Relaxed surfaces of Ba3Cu2O6 (I4/mmm)

Miller indices refer to the conventional cell with roughly a = 4.0 Å, c = 21.7 Å. A slab's termination, or an adsorbate's site, needn't be the most stable one. Unless it was free, the lattice is the bulk crystal's, which may come from another functional.

A (316) slab (30 Ba, 20 Cu and 60 O atoms, net moment 2.7 μB), relaxed in r2SCAN with the first 42 atoms held:
110
Lattice="12.3671 0 0 -5.0839 11.46 0 0 0 27.3619" pbc="T T F"
O 1.197 7.389 11.722
Ba 3.973 1.763 11.812
O 6.607 0.874 11.87
O 9.23 4.781 11.945
O 4.065 6.604 11.87
O 6.688 10.511 11.945
Ba 4.105 11.422 11.907
Ba -3.045 9.622 12.003
O -0.269 3.996 12.093
Cu 2.871 8.132 12.368
Cu 8.517 6.522 12.629
O -0.71 10.658 12.904
Ba 2.066 5.032 12.994
O 9.865 2.32 13.128
Ba 7.283 3.231 13.09
O 4.7 4.143 13.052
O 7.323 8.05 13.128
O 2.158 9.873 13.052
Ba 0.132 1.431 13.185
O -2.176 7.265 13.275
Cu 0.964 11.4 13.55
Cu 6.611 9.791 13.812
O 2.468 2.467 14.086
O 5.336 1.682 14.234
O 2.794 7.412 14.234
Ba 0.16 8.3 14.177
O 7.959 5.588 14.31
Ba 5.376 6.5 14.272
O 5.417 11.318 14.31
Ba -1.774 4.7 14.367
O -4.082 10.533 14.458
Cu 4.142 3.209 14.733
Cu 9.788 1.6 14.994
O 0.561 5.736 15.269
Ba 3.337 0.109 15.359
O 3.429 4.951 15.417
O 0.887 10.681 15.417
O 8.594 3.127 15.492
Ba 8.686 7.969 15.55
O 6.052 8.857 15.492
Ba 3.47 9.769 15.454
O -0.905 2.342 15.64
O -2.604 6.494 8.152
Cu -1.187 5.393 8.298
Ba 9.869 1.522 8.372
Ba 4.869 3.175 8.431
O 2.425 9.107 8.428
Ba -2.642 11.143 8.433
O 0.567 5.363 8.546
O 0.088 0.795 8.582
O 7.398 2.61 8.606
Cu -3.011 7.995 9.082
Cu 3.71 9.968 9.231
O 4.373 0.966 9.316
Ba 2.698 6.687 9.408
O -4.136 9.327 9.369
O 5.44 10.61 9.432
O 10.567 4.033 9.497
Ba 7.974 4.947 9.515
O 7.931 0.27 9.6
O 5.322 5.71 9.589
Ba 0.765 3.048 9.748
O -1.546 8.924 9.693
Cu 6.935 1.725 10.149
Cu 7.034 11.395 10.202
Ba 0.733 10.135 10.357
O 3.133 4.085 10.479
Ba 6.137 8.194 10.596
O 6.028 3.328 10.725
O 1.395 0.571 10.823
O 10.945 1.72 10.779
O 3.56 8.954 10.776
O 8.671 7.164 10.887
Ba -1.051 6.444 10.997
Cu 4.783 4.879 11.195
Cu 10.382 3.313 11.459
Cu 2.277 6.418 15.903
Cu 7.876 4.852 16.167
Ba 1.343 3.287 16.365
O 3.988 2.567 16.475
O -1.103 9.161 16.539
O 9.1 0.778 16.586
O 6.631 6.403 16.637
O 1.715 8.011 16.582
Ba 6.522 1.537 16.766
O 9.526 5.646 16.882
Ba 6.842 11.056 17.005
Cu 5.724 8.006 17.213
Cu 0.541 9.797 17.16
Ba -0.473 6.683 17.614
O 1.838 0.807 17.669
O 7.337 4.021 17.773
Ba 4.685 4.785 17.847
O 4.728 9.462 17.762
O 2.092 5.698 17.865
O 2.135 10.581 17.93
O 4.428 0.405 17.992
Ba 9.961 3.044 17.954
O 8.287 8.765 18.046
Cu 3.865 11.224 18.131
Cu 3.303 1.736 18.279
O -0.275 4.368 18.816
O 5.261 7.121 18.756
O 0.204 8.936 18.78
O 10.235 0.624 18.934
Ba 7.79 6.557 18.93
Ba -2.15 10.049 18.929
Ba 2.79 8.209 18.989
Cu 1.479 4.338 19.064
O 2.896 3.238 19.21

A (110) slab (12 Ba, 8 Cu and 24 O atoms), relaxed in r2SCAN:
44
Lattice="5.6067 0 0 -2.8033 10.6605 0 0 0 27.014" pbc="T T F"
O 4.033 1.831 8.172
O -1.227 8.828 8.172
Ba 0.001 0 9.126
Ba 0.002 3.899 9.29
Ba 2.803 6.761 9.29
Cu 2.937 2.28 9.47
O 2.734 4.169 9.472
O 0.072 6.491 9.472
Cu -0.132 8.379 9.47
O 1.367 1.829 10.559
O 1.438 8.831 10.56
O 4.292 1.892 10.81
O -1.487 8.767 10.81
O 0.032 4.112 12.047
O 2.772 6.548 12.048
Ba 2.804 0 12.076
Cu 0.059 2.157 12.105
Cu 2.745 8.503 12.105
Ba 2.831 3.86 12.15
Ba -0.027 6.8 12.151
O 1.509 1.888 13.486
O 4.312 1.889 13.528
O -1.509 8.772 13.528
O 1.294 8.772 13.486
Ba 0 0 14.938
Cu 2.862 2.157 14.909
Ba 0.027 3.861 14.863
Ba 2.776 6.801 14.864
Cu -0.059 8.504 14.909
O 2.835 4.113 14.966
O -0.032 6.548 14.967
O 1.487 1.893 16.204
O 1.315 8.769 16.204
O 4.169 1.829 16.454
O -1.367 8.831 16.455
Cu 0.132 2.281 17.544
O -0.072 4.17 17.542
O 2.873 6.491 17.542
Cu 2.669 8.38 17.544
Ba 2.803 3.9 17.724
Ba -0.002 6.762 17.724
Ba 2.802 0 17.888
O 1.227 1.832 18.842
O 1.574 8.83 18.842

A (314) slab (30 Ba, 20 Cu and 60 O atoms, net moment 4.3 μB), relaxed in r2SCAN with the first 46 atoms held:
110
Lattice="11.023 0 0 1.4259 12.4562 0 0 0 29.5793" pbc="T T F"
Cu 2.811 11.036 12.235
Cu 8.925 7.812 12.462
Ba 3.714 4.623 12.618
O 4.689 10.821 12.68
O 1.472 2.987 12.782
O 2.185 9.215 12.782
Ba 10.31 1.344 12.959
O 8.838 5.929 13.136
O 9.551 12.157 13.136
O 6.334 4.323 13.238
Ba 7.309 10.521 13.3
Cu 2.098 7.332 13.456
Cu 8.212 4.108 13.683
Ba 3.001 0.919 13.838
O 3.976 7.117 13.9
O 1.472 5.51 14.002
O 2.185 11.739 14.002
Ba 11.023 10.096 14.179
O 8.125 2.225 14.357
O 8.838 8.453 14.357
O 5.621 0.619 14.459
Ba 6.596 6.817 14.521
Cu 1.385 3.627 14.676
Cu 7.499 0.404 14.903
O 3.263 3.413 15.121
Ba 3.714 9.671 15.059
O 0.759 1.806 15.222
O 1.472 8.034 15.222
Ba 10.31 6.392 15.4
O 8.125 4.749 15.577
O 8.838 10.977 15.577
Ba 5.883 3.113 15.741
O 6.334 9.371 15.679
Cu 2.098 12.379 15.897
Cu 8.212 9.156 16.124
Ba 3.001 5.966 16.279
O 3.976 12.165 16.341
O 0.759 4.33 16.443
O 1.472 10.558 16.443
Ba 9.597 2.687 16.62
O 7.413 1.045 16.798
O 8.125 7.273 16.798
O 5.621 5.667 16.899
Ba 6.596 11.865 16.961
Cu 1.385 8.675 17.117
Cu 7.499 5.452 17.344
O 3.004 10.51 7.778
Cu 3.831 9.166 8.487
Ba 4.418 3.289 9.052
O 2.971 7.66 9.1
Ba 1.581 12.358 9.149
O 5.503 9.408 9.153
O 2.318 1.606 9.277
O 6.939 3.205 9.637
O 10.411 10.766 9.647
Ba 8.106 9.311 9.686
Cu 2.931 6.022 9.947
Ba 5.127 11.92 10.137
Cu 8.409 2.411 10.292
O 2.299 4.277 10.26
O 4.731 5.611 10.273
Ba 11.824 8.747 10.422
O 2.852 10.475 10.499
O 9.182 0.803 10.638
O 9.536 7.161 10.782
O 7.75 11.672 10.847
Ba 7.294 5.488 10.867
Cu 2.122 2.25 11
Cu 9.682 11.549 11.166
O 4.02 2.066 11.431
Ba 4.476 8.321 11.421
O 1.524 0.434 11.543
O 2.167 6.731 11.639
Ba 11.082 5.041 11.659
O 8.849 3.455 11.852
O 9.516 9.599 11.914
O 7.05 8.054 11.961
Ba 6.454 1.68 12.179
Ba 2.43 2.352 17.401
O 3.26 8.433 17.619
O 11.058 0.576 17.727
O 0.794 6.889 17.665
O 8.143 9.757 17.94
Ba 10.251 11.446 17.92
O 7.36 3.597 18.036
O 4.864 1.966 18.149
Ba 5.834 8.167 18.159
Cu 0.628 4.938 18.414
Cu 6.762 1.781 18.579
O 2.56 4.816 18.733
Ba 3.016 10.999 18.712
O 11.797 9.326 18.798
O 10.725 3.228 18.942
O 7.458 6.012 19.08
Ba 9.509 7.74 19.157
Cu 0.475 1.62 19.287
O 5.579 10.876 19.306
O 8.011 12.21 19.32
Ba 5.183 4.567 19.442
Cu 7.379 10.466 19.632
O 1.945 0.826 19.942
O 10.922 5.721 19.933
Ba 2.204 7.176 19.893
O 6.566 2.425 20.303
Ba 8.73 4.129 20.43
O 4.807 7.079 20.426
Ba 4.466 0.743 20.527
O 7.339 8.828 20.479
Cu 6.479 7.322 21.092
O 7.306 5.977 21.801

A (316) slab (30 Ba, 20 Cu and 60 O atoms, net moment 0.1 μB), relaxed in r2SCAN with the first 46 atoms held:
110
Lattice="12.3671 0 0 -5.0839 11.46 0 0 0 29.7265" pbc="T T F"
Cu 2.235 6.478 12.368
Cu 7.882 4.869 12.629
O -1.345 9.005 12.904
Ba 1.431 3.378 12.994
O 9.23 0.666 13.128
Ba 6.647 1.578 13.09
O 4.065 2.489 13.052
O 6.688 6.396 13.128
O 1.523 8.219 13.052
Ba 6.78 11.237 13.185
O 9.556 5.611 13.275
Cu 0.329 9.747 13.55
Cu 5.975 8.137 13.812
O 1.832 0.813 14.086
O 4.7 0.028 14.234
O 2.158 5.758 14.234
Ba -0.476 6.647 14.177
O 7.323 3.935 14.31
Ba 4.741 4.847 14.272
O 4.781 9.665 14.31
Ba 9.957 3.046 14.367
O 7.649 8.88 14.458
Cu 3.506 1.556 14.733
Cu 4.069 11.406 14.994
O -0.074 4.082 15.269
O 2.793 3.297 15.417
O 0.252 9.027 15.417
Ba -2.383 9.916 15.359
O 7.959 1.474 15.492
Ba 8.051 6.315 15.55
O 5.417 7.204 15.492
Ba 2.834 8.116 15.454
O 10.827 0.689 15.64
Cu 1.6 4.825 15.915
Cu 7.246 3.215 16.176
Ba 0.795 1.725 16.541
O -1.981 7.351 16.451
O 3.429 0.836 16.599
O 0.887 6.566 16.599
Ba 0.928 11.385 16.637
O 6.052 4.743 16.674
Ba 6.144 9.584 16.732
O 3.51 10.473 16.674
O 8.92 3.958 16.822
Cu -0.307 8.094 17.097
Cu 5.34 6.484 17.359
O 9.097 5.093 8.278
Cu 10.393 3.836 8.408
O -0.202 3.85 8.633
Cu 8.755 6.698 9.154
Ba 7.229 3.326 9.528
Ba 2.134 4.918 9.503
O 7.528 8.06 9.519
O 9.858 2.43 9.612
Ba 0.089 1.432 9.659
O 4.741 4.26 9.715
O -2.044 7.233 9.994
Cu 6.958 9.677 10.159
O 5.737 10.948 10.343
O 2.383 2.562 10.59
Ba 5.439 6.591 10.705
Ba 0.179 8.286 10.708
O 5.377 1.986 10.789
O 2.767 7.366 10.752
O 7.911 5.505 10.885
O -4.013 10.615 10.877
Ba -1.725 4.824 11.027
Cu 4.217 3.312 11.213
Cu 9.765 1.764 11.472
Ba 3.464 0.224 11.725
O 0.574 5.78 11.664
Ba 3.571 9.806 11.811
O 8.522 3.181 11.93
O 3.425 4.932 11.874
O -0.857 2.267 12.023
Ba 8.733 8.014 12.04
O 0.906 10.561 11.969
O 6.018 8.781 12.071
O 1.557 4.182 17.656
Ba -1.158 4.948 17.686
O -3.935 10.695 17.703
O 6.669 2.401 17.757
O -0.947 9.782 17.796
Ba 4.004 3.156 17.915
O 4.15 8.031 17.852
Ba 9.195 1.279 18.002
O 7 7.182 18.062
Cu -2.191 11.198 18.255
Cu 3.358 9.65 18.514
Ba -3.068 8.138 18.699
O -0.779 2.348 18.85
O -0.336 7.457 18.842
O 2.197 10.977 18.938
Ba 7.396 4.676 19.019
O 4.808 5.597 18.974
Ba 2.136 6.372 19.022
O 5.191 10.4 19.137
O 1.838 2.014 19.384
Cu 0.617 3.286 19.568
O 9.619 5.73 19.733
O 2.834 8.703 20.012
Ba 0.203 0.071 20.067
O -2.284 10.533 20.115
O 0.047 4.902 20.208
Ba 5.441 8.044 20.223
Ba 0.346 9.637 20.199
Cu -1.181 6.265 20.572
O 7.777 9.113 21.093
Cu -2.818 9.126 21.318
O -1.523 7.87 21.448

A (101) slab (18 Ba, 12 Cu and 36 O atoms), relaxed in r2SCAN:
66
Lattice="7.9293 0 0 -1.9822 10.8433 0 0 0 26.8023" pbc="T T F"
O 3.912 2.18 7.602
O 0.667 2.12 7.672
Cu 2.225 2.882 7.757
Cu 5.484 2.834 8.165
O 2.133 4.543 8.472
O 5.96 4.508 8.493
Ba 1.999 7.114 8.834
Ba 5.941 7.092 8.862
O -0.001 8.951 9.154
O 3.972 8.987 9.191
Ba 0.047 0.067 9.334
Ba 3.932 0.042 9.393
O 5.94 1.859 9.722
O 2.023 1.757 10.068
Ba 0.067 3.726 10.093
Ba 3.881 3.849 10.396
O 0.02 6.455 10.564
O 3.954 6.487 10.614
Cu 0 8.39 10.998
Cu 3.974 8.404 11.015
O 1.963 8.636 11.041
O 5.973 8.62 11.037
O -0.034 1.436 11.721
O 3.993 1.452 11.778
Cu 5.958 1.757 11.834
Cu 1.984 1.683 11.891
O 5.974 3.664 12.187
O 1.956 3.665 12.268
Ba 1.966 6.384 12.656
Ba 5.965 6.35 12.682
O -0.006 8.234 13.007
O 3.976 8.289 13.003
Ba 1.983 10.109 13.378
Ba 5.948 10.109 13.378
O 5.954 1.142 13.749
O 1.973 1.087 13.753
Ba -0.016 3.026 14.074
Ba 3.983 2.992 14.1
O 3.992 5.711 14.488
O -0.025 5.711 14.57
Cu -0.009 7.619 14.921
Cu 3.965 7.692 14.864
O 1.955 7.923 14.978
O 5.983 7.939 15.035
O 3.985 0.739 15.715
O -0.024 0.756 15.719
Cu 1.975 0.971 15.74
Cu 5.949 0.986 15.758
O 1.995 2.889 16.142
O 5.928 2.921 16.191
Ba 2.068 5.527 16.36
Ba 5.882 5.649 16.663
O 3.925 7.62 16.687
O 0.009 7.517 17.035
Ba 2.017 9.334 17.363
Ba 5.902 9.309 17.422
O 1.977 0.388 17.564
O 5.949 0.425 17.602
Ba 0.008 2.283 17.893
Ba 3.95 2.262 17.922
O 3.816 4.83 18.285
O -0.012 4.868 18.263
Cu 0.464 6.541 18.591
Cu 3.724 6.492 19.002
O 5.281 7.256 19.083
O 2.037 7.193 19.154

A (114) slab (18 Ba, 12 Cu and 36 O atoms, net moment 1.6 μB), relaxed in r2SCAN:
66
Lattice="5.6067 0 0 -2.8033 12.0451 0 0 0 31.1489" pbc="T T F"
Cu 0 11.264 8.447
O 2.803 1.009 8.685
Ba 0 0.856 8.794
O -1.51 10.392 8.893
O 1.51 10.392 8.893
Ba 0 8.038 9.355
O 0 3.09 10.003
Ba 2.803 3.599 9.991
O -1.258 5.832 9.955
O 1.258 5.832 9.955
Cu 2.803 9.999 10.31
Cu 0 4.928 10.901
O 2.803 11.817 11.183
O -1.38 9.14 11.402
O 1.38 9.14 11.402
Ba 0 11.553 11.355
Ba 2.803 6.821 11.86
O 1.403 4.457 12.219
O 4.203 4.457 12.219
O 2.803 1.866 12.4
Ba 0 2.123 12.57
Cu 0 8.719 12.824
Cu 2.803 3.559 13.328
Ba 2.803 10.205 13.622
O 0 10.467 13.748
O -1.403 7.855 13.956
O 1.403 7.855 13.956
Ba 0 5.517 14.325
O 1.405 3.188 14.711
O 4.202 3.188 14.711
O 0 0.543 14.927
Ba 2.803 0.816 15.075
Cu 2.803 7.446 15.331
Cu 0 2.289 15.818
Ba 0 8.919 16.074
O 2.803 9.192 16.222
O -1.399 6.547 16.438
O 1.399 6.547 16.438
Ba 2.803 4.218 16.824
O 1.4 1.88 17.193
O 4.207 1.88 17.193
O 0 11.313 17.401
Ba 2.803 11.575 17.527
Cu 0 6.176 17.821
Cu 2.803 1.016 18.324
Ba 2.803 7.612 18.579
O 0 7.869 18.749
O 1.4 5.278 18.93
O 4.207 5.278 18.93
Ba 0 2.914 19.289
O 1.423 0.595 19.747
O 4.183 0.595 19.747
Ba 0 10.228 19.793
O 2.803 9.963 19.966
Cu 2.803 4.807 20.248
Cu 2.803 11.781 20.839
O 2.803 6.645 21.145
O 1.545 3.903 21.193
O 4.061 3.903 21.193
Ba 0 6.136 21.158
Ba 2.803 1.697 21.794
O -1.51 11.388 22.256
O 1.51 11.388 22.256
Ba 2.803 8.879 22.355
O 0 8.726 22.464
Cu 0 10.516 22.702
